Relaxed structures from a DFT study of Cu on Zn's site next to interstitial H in ZnO (P63mc)

They can include metastable forms, forms that only their symmetry keeps from distorting, and reference structures, such as a clean host or a free molecule. Many lattices were held, and may come from another functional. Learned potentials proposed many of the starting structures, and made any amorphous part.

A supercell with the defect (1 Cu, 1 H, 36 O and 35 Zn atoms), relaxed in r2SCAN:
73
Lattice="1.6177 -8.4059 -5.2115 -1.6177 8.4059 -5.2115 9.7063 0 -5.2115" pbc="T T T"
O 8.091 -0.935 -13.656
Zn 9.701 -1.874 -13.032
Zn 8.088 0.927 -13.027
O 8.111 -4.661 -11.054
O 9.689 -1.878 -11.054
O 6.488 -1.835 -11.053
O 4.852 0.925 -11.085
O 8.073 0.933 -11.053
O 6.477 3.725 -11.051
O 8.082 6.539 -11.038
Zn 3.246 1.868 -10.47
Zn 6.517 -3.676 -10.404
Zn 9.715 -3.738 -10.408
Zn 1.604 -0.921 -10.427
Zn 4.847 -0.933 -10.444
Zn 8.093 -0.921 -10.406
Zn 6.443 1.858 -10.436
Zn 4.854 4.65 -10.433
Zn 8.07 4.679 -10.417
O 4.847 -0.935 -8.464
O 3.237 1.872 -8.479
O 6.476 1.867 -8.458
O 1.612 4.671 -8.46
O 4.86 4.668 -8.455
O 8.101 -6.539 -8.436
O 3.223 -3.731 -8.419
O 6.477 -3.721 -8.436
O 9.703 -3.73 -8.436
O 1.613 -0.935 -8.44
O 8.083 -0.931 -8.434
O -0.002 1.873 -8.44
O 8.089 4.666 -8.443
Zn 6.436 -7.459 -7.874
Zn 4.855 -4.71 -7.874
Zn 1.628 0.942 -7.9
Zn 1.614 -4.67 -7.799
Zn 8.082 -4.672 -7.814
Zn 3.241 -1.863 -7.819
Zn 6.456 -1.859 -7.805
Zn 9.693 -1.866 -7.797
Zn 4.857 0.931 -7.832
Zn 8.083 0.933 -7.807
Zn 0 3.745 -7.821
Zn 3.235 3.744 -7.828
Zn 6.468 3.729 -7.82
Zn 1.614 6.529 -7.797
Zn 4.858 6.532 -7.814
O 3.237 -7.471 -5.853
O 4.862 -4.672 -5.872
O 1.464 0.846 -5.864
O 5.007 0.813 -5.864
O 3.21 3.924 -5.86
O 1.621 -4.667 -5.826
O 3.233 -1.879 -5.84
O 6.479 -1.89 -5.833
O 8.129 0.927 -5.836
O -0.014 3.746 -5.842
O 1.596 6.553 -5.828
H 2.248 1.3 -5.475
Cu 3.927 2.263 -5.469
Zn 1.64 -6.534 -5.213
Zn 3.258 -3.757 -5.226
Zn 1.608 -1.051 -5.165
Zn 4.853 -0.99 -5.172
Zn 8.076 -0.937 -5.208
Zn -0.107 1.925 -5.169
Zn 6.544 1.875 -5.193
Zn 1.572 4.695 -5.171
O 3.231 1.864 -3.297
O 4.851 -0.953 -3.21
O 1.609 -0.941 -3.218
O -0.004 1.869 -3.221
Zn 1.656 0.954 -2.637

A supercell with the defect (1 Cu, 1 H, 36 O and 35 Zn atoms), relaxed in HSE06:
73
Lattice="1.6177 -8.4059 -5.2115 -1.6177 8.4059 -5.2115 9.7063 0 -5.2115" pbc="T T T"
O 8.091 -0.934 -13.657
Zn 9.701 -1.875 -13.034
Zn 8.09 0.928 -13.03
O 8.104 -4.664 -11.053
O 9.687 -1.882 -11.054
O 6.487 -1.831 -11.057
O 4.853 0.928 -11.077
O 8.074 0.933 -11.054
O 6.477 3.727 -11.054
O 8.081 6.538 -11.04
Zn 3.247 1.87 -10.464
Zn 6.51 -3.672 -10.409
Zn 9.71 -3.743 -10.413
Zn 1.603 -0.924 -10.427
Zn 4.845 -0.933 -10.446
Zn 8.092 -0.921 -10.411
Zn 6.446 1.86 -10.438
Zn 4.857 4.654 -10.436
Zn 8.071 4.678 -10.419
O 4.848 -0.938 -8.465
O 3.242 1.873 -8.467
O 6.48 1.869 -8.459
O 1.61 4.672 -8.461
O 4.863 4.669 -8.457
O 8.102 -6.539 -8.438
O 3.224 -3.73 -8.422
O 6.477 -3.722 -8.438
O 9.704 -3.732 -8.438
O 1.612 -0.934 -8.439
O 8.084 -0.931 -8.437
O 0.001 1.873 -8.439
O 8.09 4.665 -8.443
Zn 6.44 -7.462 -7.868
Zn 4.855 -4.706 -7.868
Zn 1.631 0.942 -7.902
Zn 1.617 -4.668 -7.802
Zn 8.082 -4.673 -7.819
Zn 3.241 -1.863 -7.821
Zn 6.458 -1.86 -7.808
Zn 9.692 -1.868 -7.801
Zn 4.864 0.927 -7.835
Zn 8.085 0.932 -7.808
Zn 0 3.745 -7.821
Zn 6.468 3.73 -7.821
Zn 3.236 3.75 -7.832
Zn 1.615 6.529 -7.799
Zn 4.858 6.533 -7.819
O 4.861 -4.67 -5.863
O 1.46 0.842 -5.862
O 5.01 0.819 -5.871
O 3.214 3.926 -5.868
O 3.238 -7.47 -5.843
O 1.62 -4.666 -5.828
O 3.233 -1.876 -5.84
O 6.48 -1.889 -5.835
O 8.132 0.928 -5.837
O -0.012 3.745 -5.84
O 1.595 6.554 -5.83
H 2.231 1.286 -5.463
Cu 3.915 2.258 -5.443
Zn 1.64 -6.531 -5.213
Zn 3.256 -3.753 -5.226
Zn 1.605 -1.056 -5.168
Zn 4.854 -0.979 -5.18
Zn 8.078 -0.936 -5.211
Zn -0.108 1.925 -5.169
Zn 6.544 1.871 -5.198
Zn 1.58 4.694 -5.177
O 3.229 1.862 -3.265
O 4.85 -0.953 -3.214
O 1.608 -0.942 -3.219
O -0.003 1.869 -3.221
Zn 1.651 0.95 -2.628

A supercell with the defect (1 Cu, 1 H, 36 O and 35 Zn atoms), relaxed in PBEsol:
73
Lattice="1.6177 -8.4059 -5.2115 -1.6177 8.4059 -5.2115 9.7063 0 -5.2115" pbc="T T T"
O 8.089 -0.936 -13.656
Zn 9.701 -1.875 -13.032
Zn 8.088 0.926 -13.027
O 8.112 -4.658 -11.055
O 9.689 -1.879 -11.055
O 6.484 -1.836 -11.054
O 4.85 0.926 -11.087
O 8.071 0.931 -11.053
O 6.476 3.726 -11.051
O 8.081 6.539 -11.039
Zn 3.242 1.867 -10.472
Zn 6.517 -3.677 -10.401
Zn 9.717 -3.738 -10.407
Zn 1.604 -0.922 -10.425
Zn 4.845 -0.931 -10.443
Zn 8.091 -0.924 -10.407
Zn 6.443 1.858 -10.436
Zn 4.854 4.653 -10.434
Zn 8.07 4.678 -10.416
O 4.847 -0.933 -8.463
O 3.235 1.87 -8.481
O 6.475 1.868 -8.459
O 1.614 4.669 -8.458
O 4.858 4.667 -8.457
O 8.1 -6.538 -8.436
O 3.224 -3.731 -8.42
O 6.476 -3.72 -8.434
O 9.704 -3.731 -8.436
O 1.613 -0.936 -8.44
O 8.084 -0.931 -8.435
O -0.002 1.871 -8.441
O 8.09 4.665 -8.443
Zn 6.434 -7.457 -7.875
Zn 4.855 -4.712 -7.874
Zn 1.628 0.94 -7.893
Zn 1.615 -4.67 -7.798
Zn 8.082 -4.671 -7.814
Zn 3.241 -1.863 -7.819
Zn 6.457 -1.857 -7.805
Zn 9.695 -1.865 -7.798
Zn 4.855 0.934 -7.832
Zn 8.083 0.934 -7.807
Zn 0.001 3.743 -7.82
Zn 3.237 3.74 -7.829
Zn 6.467 3.73 -7.82
Zn 1.614 6.527 -7.797
Zn 4.856 6.531 -7.815
O 3.235 -7.473 -5.857
O 4.861 -4.672 -5.873
O 1.465 0.846 -5.862
O 5.003 0.818 -5.863
O 3.21 3.917 -5.859
O 1.622 -4.668 -5.826
O 3.234 -1.879 -5.84
O 6.478 -1.887 -5.834
O 8.126 0.929 -5.836
O -0.014 3.744 -5.841
O 1.597 6.55 -5.828
H 2.262 1.309 -5.467
Cu 3.932 2.266 -5.463
Zn 1.64 -6.535 -5.213
Zn 3.259 -3.755 -5.222
Zn 1.608 -1.05 -5.168
Zn 4.852 -0.988 -5.172
Zn 8.077 -0.935 -5.208
Zn -0.107 1.921 -5.169
Zn 6.543 1.88 -5.192
Zn 1.572 4.694 -5.17
O 3.232 1.865 -3.313
O 4.85 -0.952 -3.211
O 1.611 -0.941 -3.219
O -0.004 1.869 -3.221
Zn 1.658 0.955 -2.64

A supercell with the defect (1 Cu, 1 H, 36 O and 35 Zn atoms), relaxed in RPBE:
73
Lattice="1.6177 -8.4059 -5.2115 -1.6177 8.4059 -5.2115 9.7063 0 -5.2115" pbc="T T T"
O 8.087 -0.936 -13.657
Zn 9.701 -1.871 -13.033
Zn 8.089 0.925 -13.027
O 8.115 -4.652 -11.06
O 9.693 -1.868 -11.054
O 6.488 -1.831 -11.056
O 4.846 0.927 -11.115
O 8.081 0.93 -11.053
O 6.478 3.721 -11.054
O 8.08 6.542 -11.027
Zn 4.842 -0.929 -10.459
Zn 3.246 1.864 -10.474
Zn 6.517 -3.674 -10.406
Zn 9.719 -3.729 -10.406
Zn 1.598 -0.912 -10.408
Zn 8.095 -0.921 -10.399
Zn 6.441 1.849 -10.449
Zn 4.849 4.641 -10.448
Zn 8.067 4.678 -10.414
O 4.845 -0.93 -8.478
O 3.244 1.875 -8.489
O 6.479 1.866 -8.47
O 1.614 4.668 -8.469
O 4.857 4.668 -8.468
O 8.097 -6.541 -8.436
O 3.218 -3.734 -8.41
O 6.469 -3.726 -8.436
O 9.701 -3.73 -8.433
O 1.613 -0.918 -8.421
O 8.079 -0.934 -8.428
O 0.011 1.864 -8.42
O 8.089 4.667 -8.439
Zn 6.414 -7.45 -7.905
Zn 4.849 -4.738 -7.905
Zn 1.607 -4.673 -7.786
Zn 8.079 -4.673 -7.818
Zn 3.244 -1.859 -7.825
Zn 6.446 -1.86 -7.808
Zn 9.69 -1.867 -7.787
Zn 4.86 0.934 -7.835
Zn 8.08 0.933 -7.801
Zn 1.652 0.955 -7.848
Zn 0.002 3.745 -7.825
Zn 3.238 3.743 -7.831
Zn 6.462 3.728 -7.827
Zn 1.607 6.518 -7.788
Zn 4.857 6.528 -7.817
O 3.238 -7.471 -5.861
O 4.861 -4.683 -5.901
O 5.021 0.797 -5.868
O 3.198 3.937 -5.863
O 1.62 -4.671 -5.814
O 3.233 -1.88 -5.846
O 6.474 -1.895 -5.836
O 1.507 0.872 -5.813
O 8.136 0.93 -5.829
O -0.018 3.746 -5.846
O 1.585 6.552 -5.819
Cu 3.948 2.273 -5.515
H 2.271 1.315 -5.363
Zn 1.649 -6.537 -5.194
Zn 3.267 -3.76 -5.236
Zn 1.615 -1.047 -5.16
Zn 4.848 -1.001 -5.163
Zn 8.067 -0.936 -5.209
Zn -0.103 1.928 -5.162
Zn 6.548 1.885 -5.194
Zn 1.557 4.695 -5.159
O 3.207 1.848 -3.393
O 4.843 -0.957 -3.202
O 1.606 -0.946 -3.21
O -0.006 1.868 -3.212
Zn 1.655 0.951 -2.638
